Relaxed structures from a DFT study of O on Te's site at the perfect screw dislocation in CdTe (F-43m)

They can include metastable forms and reference structures, such as a clean host or a free molecule. Learned potentials proposed many of the starting structures, and made any amorphous part.

The defect in the dipole's cell (Cd288OTe287), relaxed in r2SCAN:
576
Lattice="24.4714 -22.6404 2.3182 23.7863 22.6404 -2.3204 0 0 18.5481" pbc="T T T"
Cd 33.003 11.827 -0.905
Cd 16.946 11.733 -0.828
Te 16.937 14.568 -0.78
Te 19.808 7.032 -0.673
Cd 30.225 8.054 -0.747
Te 30.315 10.887 -0.722
Te 27.517 7.125 -0.55
Te 22.354 10.659 -0.579
Cd 24.964 11.769 -0.599
Te 24.964 14.599 -0.472
Cd 19.611 15.493 -0.535
Cd 27.632 15.574 -0.523
Cd 22.576 7.796 -0.186
Te 19.547 18.32 -0.222
Te 27.577 18.405 -0.24
Cd 22.201 19.312 -0.164
Te 2.281 -0.481 0.224
Cd 30.577 -3.232 0.347
Cd 45.149 0.416 0.323
Cd 4.938 0.505 0.279
Cd 14.464 -3.304 0.485
Te 42.49 -0.576 0.453
Te 10.309 -0.439 0.503
Te 4.902 3.334 0.545
Te 36.066 -4.134 0.595
Cd 7.567 4.293 0.747
Cd 39.754 4.18 0.78
Te 7.576 7.129 0.802
Cd 36.051 -6.971 0.915
Cd 37.052 0.409 0.915
Te 37.069 3.246 1.023
Te 39.721 7.023 0.97
Cd 10.266 8.029 1.078
Cd 12.92 11.819 1.135
Cd 34.341 8.024 1.233
Te 12.955 3.254 1.289
Te 15.633 7.031 1.34
Cd 11.905 -6.975 1.401
Cd 12.931 0.417 1.398
Te 34.354 10.866 1.384
Cd 15.638 4.191 1.532
Te 31.649 7.116 1.508
Cd 18.313 7.942 1.544
Te 18.3 10.788 1.49
Te 9.232 -7.97 1.607
Cd 31.673 4.28 1.567
Cd 28.906 11.73 1.608
Te 11.938 -4.138 1.723
Te 21.106 3.398 1.734
O 23.644 7.062 1.69
Cd 25.784 7.835 1.676
Te 26.234 10.701 1.692
Cd 20.983 11.73 1.658
Cd 38.592 -3.313 1.832
Te 34.428 -0.441 1.811
Te 29.006 3.349 1.771
Cd 23.649 4.787 1.775
Te 20.953 14.558 1.785
Te 28.955 14.588 1.772
Te 18.415 -0.496 1.869
Cd 23.613 15.541 1.852
Cd 6.453 -3.246 1.975
Cd 21.076 0.542 1.994
Cd 29.065 0.528 2.04
Te 26.398 -0.427 2.098
Te 23.553 18.37 2.137
Cd 26.215 19.35 2.101
Te 23.89 -4.241 2.498
Cd 18.546 -3.293 2.523
Cd 26.546 -3.248 2.537
Te 6.289 -0.453 2.579
Te 46.521 -0.517 2.612
Cd 0.924 0.464 2.562
Te 31.945 -4.187 2.703
Cd 24.001 -18.417 2.829
Cd 23.95 -7.073 2.783
Te 15.895 -4.276 2.807
Cd 34.593 -3.183 2.782
Cd 41.09 0.352 2.821
Cd 8.936 0.532 2.827
Te 21.333 -19.39 2.896
Te 26.667 -11.77 2.946
Te 21.285 -8.049 2.852
Te 29.329 -7.964 2.861
Te 23.994 -15.579 2.959
Cd 26.666 -14.61 2.969
Cd 21.292 -10.886 2.977
Cd 29.339 -10.804 3.029
Cd 32.011 -7.028 3.006
Cd 18.615 -14.68 3.085
Te 18.619 -11.841 3.143
Cd 15.924 -7.102 3.101
Te 38.442 -0.66 3.104
Te 41.087 3.203 3.072
Te 8.926 3.358 3.077
Te 34.716 -11.768 3.249
Te 37.386 -7.979 3.279
Cd 38.373 7.996 3.313
Cd 35.713 4.215 3.375
Te 11.613 7.065 3.424
Cd 13.244 -10.818 3.498
Te 35.69 7.058 3.525
Te 14.261 10.84 3.482
Cd 11.602 4.222 3.573
Cd 22.558 7.802 3.551
Cd 14.296 7.998 3.64
Te 13.255 -7.975 3.672
Cd 33 11.823 3.721
Cd 40.057 -7.125 3.848
Te 14.324 -0.649 3.845
Te 19.782 7.029 3.811
Cd 30.21 8.044 3.789
Cd 16.946 11.733 3.785
Te 16.979 3.223 3.875
Te 33.038 3.356 3.874
Te 27.506 7.105 3.882
Te 22.353 10.663 3.903
Te 30.314 10.878 3.906
Te 16.936 14.567 3.857
Cd 7.842 -7.069 3.95
Te 24.938 3.427 4.023
Cd 19.641 4.196 4.015
Cd 24.963 11.772 3.992
Te 40.007 -4.303 4.145
Cd 16.968 0.373 4.133
Cd 33.055 0.532 4.127
Cd 27.636 4.279 4.088
Cd 19.61 15.494 4.112
Cd 27.629 15.571 4.103
Cd 10.451 -3.198 4.172
Te 24.961 14.6 4.156
Te 7.806 -4.22 4.254
Te 22.388 -0.474 4.338
Cd 25.017 0.577 4.349
Cd 42.667 -3.366 4.432
Te 30.406 -0.441 4.376
Te 19.546 18.321 4.418
Te 27.574 18.404 4.392
Cd 22.2 19.313 4.474
Cd 22.54 -3.292 4.794
Te 19.885 -4.28 4.854
Te 27.91 -4.199 4.878
Te 2.282 -0.476 4.859
Cd 4.939 0.508 4.913
Cd 30.579 -3.232 4.984
Cd 45.148 0.416 4.96
Te 25.357 -19.344 5.137
Te 25.302 -8.009 5.111
Cd 14.46 -3.304 5.118
Te 42.49 -0.576 5.092
Te 10.304 -0.45 5.14
Cd 19.97 -18.464 5.234
Cd 28.023 -18.37 5.185
Cd 19.937 -7.109 5.166
Cd 27.97 -7.033 5.162
Te 36.065 -4.134 5.235
Te 4.903 3.337 5.182
Te 28.022 -15.533 5.29
Cd 22.637 -14.657 5.283
Te 22.642 -11.817 5.293
Cd 25.313 -10.847 5.259
Te 19.964 -15.623 5.389
Cd 30.696 -14.574 5.426
Te 30.695 -11.734 5.363
Te 17.27 -8.061 5.41
Te 33.376 -7.956 5.354
Cd 39.752 4.18 5.418
Cd 7.568 4.295 5.384
Te 7.577 7.131 5.441
Cd 17.268 -10.898 5.471
Cd 33.379 -10.8 5.546
Cd 36.05 -6.971 5.555
Cd 37.051 0.41 5.554
Te 39.718 7.023 5.606
Te 37.066 3.247 5.66
Cd 10.267 8.029 5.718
Te 14.585 -11.802 5.787
Cd 12.924 11.819 5.774
Te 12.96 3.253 5.923
Cd 34.309 8.017 5.856
Cd 11.905 -6.977 6.031
Cd 12.927 0.414 6.032
Te 15.69 7.035 5.958
Te 34.345 10.861 6.015
Te 31.608 7.128 6.099
Cd 18.398 7.952 6.127
Te 18.308 10.786 6.108
Te 9.232 -7.973 6.236
Cd 15.644 4.195 6.165
Cd 31.667 4.295 6.195
Te 23.625 7.07 6.16
Cd 21.01 11.645 6.232
Cd 28.979 11.819 6.245
Cd 26.297 8.005 6.288
Te 26.316 10.85 6.314
Te 11.935 -4.139 6.354
Te 20.997 3.268 6.363
Te 29 3.343 6.395
Cd 23.674 4.245 6.417
Te 20.969 14.501 6.395
Te 28.989 14.657 6.408
Cd 38.591 -3.313 6.472
Te 18.358 -0.558 6.501
Te 34.427 -0.441 6.451
Cd 23.608 15.533 6.486
Cd 6.449 -3.246 6.609
Cd 21.013 0.441 6.633
Te 26.373 -0.421 6.695
Cd 29.043 0.515 6.67
Cd 26.213 19.347 6.735
Te 23.552 18.363 6.771
Te 23.888 -4.246 7.131
Cd 18.528 -3.345 7.161
Cd 26.539 -3.239 7.157
Te 6.287 -0.452 7.214
Te 46.521 -0.516 7.249
Cd 0.925 0.466 7.199
Te 31.944 -4.186 7.342
Cd 23.949 -7.076 7.417
Te 15.873 -4.3 7.443
Cd 34.592 -3.183 7.421
Te 21.332 -19.389 7.534
Cd 24 -18.416 7.466
Te 21.284 -8.051 7.487
Te 29.33 -7.966 7.5
Cd 41.09 0.351 7.459
Cd 8.934 0.533 7.463
Te 23.994 -15.579 7.597
Cd 26.666 -14.61 7.607
Te 26.667 -11.771 7.584
Cd 21.29 -10.887 7.612
Cd 32.012 -7.027 7.646
Cd 18.612 -14.68 7.721
Cd 29.34 -10.805 7.668
Cd 15.913 -7.123 7.738
Te 38.44 -0.66 7.743
Te 41.084 3.203 7.71
Te 8.93 3.359 7.712
Te 18.617 -11.841 7.778
Te 34.719 -11.768 7.89
Te 37.386 -7.98 7.919
Cd 38.363 7.991 7.945
Cd 35.706 4.215 8.012
Cd 13.236 -10.829 8.133
Te 11.634 7.064 8.052
Te 35.677 7.06 8.148
Te 14.278 10.834 8.115
Cd 11.606 4.22 8.207
Te 13.243 -7.986 8.307
Cd 14.325 7.991 8.254
Cd 16.965 11.722 8.426
Cd 33.024 11.837 8.362
Cd 40.058 -7.128 8.487
Te 14.311 -0.657 8.483
Te 16.963 3.209 8.514
Te 33.027 3.361 8.503
Te 19.65 7.009 8.51
Cd 30.323 8.059 8.469
Te 30.344 10.896 8.545
Te 16.947 14.558 8.49
Cd 7.879 -7.036 8.584
Te 27.648 7.107 8.61
Cd 22.323 7.961 8.552
Te 22.324 10.797 8.603
Cd 24.988 11.782 8.642
Cd 19.636 4.168 8.665
Cd 27.665 4.273 8.719
Cd 19.628 15.47 8.72
Cd 27.634 15.589 8.745
Te 40.007 -4.307 8.784
Cd 10.464 -3.185 8.805
Cd 16.955 0.362 8.771
Cd 33.045 0.536 8.759
Te 24.996 3.314 8.759
Te 24.968 14.617 8.794
Te 7.819 -4.194 8.889
Te 22.384 -0.505 8.975
Te 30.395 -0.44 9.008
Cd 25.042 0.482 9.023
Te 19.552 18.302 9.046
Te 27.578 18.42 9.03
Cd 42.666 -3.365 9.072
Cd 22.199 19.31 9.109
Cd 22.534 -3.315 9.435
Te 19.878 -4.298 9.495
Te 27.9 -4.196 9.506
Te 2.281 -0.478 9.495
Cd 4.938 0.508 9.549
Cd 30.569 -3.231 9.618
Cd 45.149 0.418 9.596
Te 25.299 -8.01 9.748
Te 42.491 -0.577 9.73
Te 25.358 -19.342 9.774
Cd 28.024 -18.368 9.822
Cd 19.933 -7.123 9.804
Cd 27.965 -7.03 9.795
Cd 14.458 -3.31 9.756
Te 10.301 -0.443 9.779
Te 4.905 3.338 9.818
Cd 19.968 -18.464 9.871
Te 28.024 -15.531 9.929
Cd 22.633 -14.658 9.92
Te 22.639 -11.818 9.929
Cd 25.31 -10.848 9.895
Te 36.063 -4.134 9.875
Te 19.959 -15.623 10.026
Te 30.695 -11.73 10.004
Te 17.265 -8.071 10.048
Te 33.376 -7.955 9.994
Cd 7.571 4.296 10.02
Cd 30.699 -14.571 10.067
Cd 17.264 -10.907 10.108
Cd 39.748 4.178 10.057
Te 7.592 7.132 10.075
Cd 33.382 -10.799 10.186
Cd 36.052 -6.972 10.196
Cd 37.045 0.41 10.192
Te 39.707 7.022 10.243
Te 37.059 3.249 10.297
Te 14.581 -11.806 10.423
Cd 10.289 8.025 10.351
Cd 12.938 11.81 10.41
Cd 34.359 8.024 10.51
Te 12.951 3.248 10.564
Te 15.636 7.024 10.621
Cd 11.915 -6.972 10.671
Cd 12.923 0.412 10.673
Te 34.36 10.867 10.658
Cd 15.637 4.182 10.809
Cd 31.679 4.293 10.841
Te 31.669 7.128 10.783
Cd 18.318 7.95 10.83
Te 18.302 10.786 10.767
Te 9.243 -7.961 10.876
Cd 26.301 8.026 10.939
Cd 20.978 11.717 10.933
Cd 28.996 11.824 10.879
Te 11.934 -4.135 10.994
Te 20.988 3.254 11.01
Te 29.013 3.342 11.043
Te 23.629 7.075 10.953
Te 26.326 10.863 10.963
Te 28.992 14.662 11.046
Cd 38.592 -3.317 11.111
Te 18.355 -0.561 11.136
Te 34.418 -0.435 11.085
Cd 23.649 4.241 11.072
Te 20.961 14.554 11.056
Cd 23.619 15.544 11.126
Cd 6.455 -3.237 11.245
Cd 21.017 0.423 11.267
Cd 29.052 0.514 11.314
Te 26.391 -0.453 11.373
Te 23.554 18.373 11.41
Cd 26.215 19.355 11.374
Te 23.887 -4.256 11.773
Cd 18.526 -3.347 11.798
Cd 26.547 -3.268 11.809
Cd 0.923 0.465 11.834
Te 46.52 -0.519 11.884
Te 6.287 -0.445 11.852
Te 31.935 -4.181 11.979
Cd 24 -18.415 12.103
Te 21.28 -8.058 12.128
Te 29.321 -7.953 12.141
Cd 23.945 -7.084 12.057
Te 15.873 -4.302 12.081
Cd 34.584 -3.178 12.055
Cd 41.091 0.346 12.099
Cd 8.934 0.538 12.103
Te 21.332 -19.388 12.17
Te 23.993 -15.577 12.233
Cd 26.665 -14.607 12.243
Te 26.665 -11.767 12.222
Cd 21.287 -10.894 12.251
Cd 29.335 -10.794 12.305
Cd 32.006 -7.023 12.281
Te 41.085 3.199 12.346
Cd 18.604 -14.685 12.358
Te 18.613 -11.846 12.417
Cd 15.919 -7.124 12.377
Te 38.44 -0.663 12.377
Te 8.928 3.363 12.351
Te 34.729 -11.771 12.524
Te 37.398 -7.987 12.554
Cd 38.37 7.994 12.593
Cd 35.71 4.22 12.654
Te 11.631 7.064 12.704
Cd 13.248 -10.823 12.773
Te 35.686 7.063 12.816
Te 14.277 10.832 12.764
Te 13.25 -7.981 12.947
Cd 11.605 4.221 12.85
Cd 14.321 7.99 12.937
Cd 33.025 11.838 13
Cd 40.072 -7.137 13.124
Te 14.314 -0.658 13.122
Cd 30.329 8.06 13.122
Cd 16.963 11.718 13.086
Te 16.949 14.554 13.139
Cd 7.882 -7.029 13.222
Te 16.964 3.208 13.156
Te 33.032 3.365 13.154
Te 19.655 7.007 13.177
Te 30.345 10.899 13.185
Cd 19.637 4.166 13.32
Te 27.652 7.109 13.261
Cd 22.326 7.964 13.342
Te 22.322 10.799 13.269
Cd 24.987 11.782 13.297
Te 40.012 -4.314 13.42
Cd 10.465 -3.178 13.445
Cd 16.958 0.361 13.41
Cd 33.046 0.54 13.403
Te 24.997 3.318 13.411
Cd 27.666 4.276 13.36
Te 24.968 14.618 13.435
Cd 19.629 15.463 13.403
Cd 27.634 15.59 13.384
Te 7.82 -4.188 13.527
Te 22.385 -0.504 13.616
Cd 42.676 -3.387 13.708
Te 30.395 -0.433 13.658
Cd 25.042 0.488 13.678
Te 19.554 18.297 13.698
Te 27.578 18.42 13.668
Cd 22.201 19.307 13.751
Te 19.878 -4.297 14.133
Cd 22.534 -3.313 14.073
Te 2.281 -0.472 14.133
Te 27.895 -4.18 14.173
Cd 45.147 0.412 14.234
Cd 4.938 0.511 14.188
Cd 30.57 -3.226 14.261
Te 25.357 -19.344 14.409
Te 25.299 -8.005 14.391
Cd 19.934 -7.122 14.444
Cd 27.962 -7.017 14.443
Cd 14.46 -3.31 14.394
Te 42.493 -0.592 14.366
Te 10.31 -0.436 14.417
Cd 19.968 -18.466 14.509
Cd 28.023 -18.369 14.457
Cd 25.31 -10.843 14.535
Te 36.065 -4.134 14.504
Te 4.902 3.339 14.455
Te 28.025 -15.531 14.561
Cd 22.633 -14.657 14.558
Te 22.639 -11.817 14.569
Te 30.696 -11.731 14.633
Te 33.377 -7.955 14.623
Te 19.959 -15.624 14.662
Cd 30.7 -14.571 14.693
Cd 17.267 -10.905 14.748
Te 17.267 -8.07 14.689
Cd 39.752 4.179 14.692
Cd 7.567 4.296 14.657
Te 7.575 7.132 14.71
Cd 33.382 -10.799 14.814
Cd 36.053 -6.971 14.822
Cd 37.049 0.408 14.826
Te 37.067 3.245 14.933
Te 39.721 7.022 14.882
Cd 10.264 8.03 14.985
Cd 12.924 11.82 15.044
Te 14.584 -11.804 15.066
Te 12.962 3.254 15.204
Cd 34.323 8.024 15.164
Cd 11.916 -6.97 15.31
Cd 12.935 0.416 15.314
Te 15.689 7.034 15.282
Te 34.349 10.866 15.301
Te 18.31 10.778 15.426
Te 9.244 -7.96 15.513
Cd 15.645 4.194 15.451
Cd 31.677 4.304 15.485
Te 31.625 7.136 15.464
Cd 18.398 7.945 15.534
Cd 28.979 11.822 15.513
Te 11.935 -4.134 15.631
Cd 26.308 8.004 15.592
Te 26.317 10.852 15.612
Cd 21.007 11.64 15.639
Cd 38.592 -3.315 15.742
Te 34.425 -0.443 15.718
Te 20.995 3.267 15.66
Te 29.009 3.354 15.691
Cd 23.664 4.253 15.72
Te 20.969 14.496 15.721
Te 28.99 14.659 15.683
Te 18.358 -0.558 15.776
Te 23.631 7.083 15.75
Cd 23.611 15.529 15.769
Cd 6.456 -3.237 15.885
Cd 21.014 0.44 15.9
Cd 29.049 0.526 15.961
Cd 26.214 19.344 16.015
Te 26.369 -0.388 16.06
Te 23.553 18.359 16.051
Te 23.887 -4.235 16.417
Cd 18.527 -3.343 16.435
Cd 26.535 -3.213 16.463
Te 46.52 -0.522 16.524
Te 6.288 -0.445 16.489
Cd 0.923 0.462 16.475
Te 31.942 -4.186 16.614
Cd 24 -18.419 16.74
Cd 23.949 -7.067 16.698
Te 15.873 -4.301 16.719
Cd 34.591 -3.185 16.692
Cd 41.091 0.348 16.729
Cd 8.935 0.537 16.738
Te 21.332 -19.393 16.807
Te 21.284 -8.046 16.769
Te 29.328 -7.962 16.773
Te 23.994 -15.58 16.868
Cd 26.666 -14.611 16.878
Te 26.666 -11.771 16.857
Cd 21.291 -10.883 16.89
Cd 29.339 -10.803 16.938
Cd 32.011 -7.027 16.916
Cd 18.615 -14.68 16.996
Cd 15.914 -7.123 17.015
Te 38.441 -0.662 17.013
Te 41.087 3.2 16.981
Te 8.926 3.362 16.987
Te 18.619 -11.84 17.056
Te 34.719 -11.767 17.158
Te 37.388 -7.979 17.187
Cd 38.377 7.996 17.225
Cd 35.714 4.214 17.288
Te 11.611 7.065 17.33
Cd 13.24 -10.825 17.413
Te 35.695 7.058 17.441
Te 14.263 10.842 17.393
Cd 11.602 4.222 17.483
Cd 14.291 8.001 17.542
Te 13.245 -7.983 17.587
Cd 40.059 -7.128 17.757
Te 14.33 -0.65 17.765
Te 16.982 3.221 17.796
Te 33.039 3.356 17.785
Cd 7.881 -7.032 17.859
Cd 33.056 0.532 18.034
Cd 19.641 4.202 17.971
Cd 27.66 4.299 17.993
Te 40.009 -4.306 18.054
Cd 10.468 -3.182 18.084
Cd 16.977 0.372 18.057
Te 24.953 3.459 18.134
Te 7.822 -4.192 18.165
Cd 42.668 -3.365 18.34
Te 22.391 -0.465 18.256
Te 30.407 -0.44 18.288
Cd 25.014 0.606 18.36
Cd 22.538 -3.28 18.715
Te 19.885 -4.275 18.772
Te 27.905 -4.192 18.793
Te 25.356 -19.346 19.047
Te 25.302 -8.006 19.024
Cd 19.97 -18.465 19.144
Cd 28.022 -18.371 19.096
Cd 19.936 -7.103 19.082
Cd 27.969 -7.027 19.072
Te 28.021 -15.534 19.2
Cd 22.637 -14.657 19.194
Te 22.642 -11.817 19.205
Cd 25.313 -10.845 19.169
Te 19.965 -15.624 19.3
Cd 30.695 -14.573 19.336
Te 30.694 -11.733 19.272
Te 17.271 -8.061 19.325
Te 33.376 -7.956 19.262
Cd 17.269 -10.897 19.385
Cd 33.379 -10.8 19.453
Te 14.587 -11.801 19.701
